Relaxed crystal structures

Ba2PdF6 (Cmce), relaxed in r2SCAN+rVV10:
{"group": "Cmce", "cell": {"a": 15.291, "b": 6.427, "c": 5.89}, "sites": [["Pd", "4a", 0, 0, 0], ["Ba", "8d", 0.3445, 0, 0], ["F", "8d", 0.1288, 0, 0], ["F", "8e", 0.25, 0.2487, 0.25], ["F", "8f", 0, 0.3006, 0.0624]]}

Cd2PdF6 (Cmce), relaxed in r2SCAN+rVV10:
{"group": "Cmce", "cell": {"a": 15.992, "b": 5.399, "c": 5.387}, "sites": [["Pd", "4a", 0, 0, 0], ["Cd", "8d", 0.3331, 0, 0], ["F", "8e", 0.25, 0.2683, 0.25], ["F", "16g", 0.0906, 0.1775, 0.1787]]}

Ca2PdF6 (Cmce), relaxed in r2SCAN+rVV10:
{"group": "Cmce", "cell": {"a": 16.057, "b": 5.458, "c": 5.45}, "sites": [["Pd", "4a", 0, 0, 0], ["Ca", "8d", 0.3331, 0, 0], ["F", "8e", 0.25, 0.2632, 0.25], ["F", "16g", 0.0903, 0.1751, 0.1761]]}

Cs2PdF6 (Fm-3m), relaxed in r2SCAN+rVV10:
{"group": "Fm-3m", "cell": {"a": 8.869}, "sites": [["Pd", "4a", 0, 0, 0], ["Cs", "8c", 0.25, 0.25, 0.25], ["F", "24e", 0.2164, 0, 0]]}

Ba2PdF6 (Cmce), relaxed in r2SCAN+rVV10:
{"group": "Cmce", "cell": {"a": 17.012, "b": 6.162, "c": 6.157}, "sites": [["Pd", "4a", 0, 0, 0], ["Ba", "8d", 0.3396, 0, 0], ["F", "8e", 0.25, 0.2556, 0.25], ["F", "16g", 0.0825, 0.159, 0.1593]]}

PdAs2O6 (P-31m), relaxed in r2SCAN+rVV10:
{"group": "P-31m", "cell": {"a": 4.835, "c": 4.65}, "sites": [["Pd", "1a", 0, 0, 0], ["As", "2d", "1/3", "2/3", 0.5], ["O", "6k", 0.3719, 0, 0.2822]]}
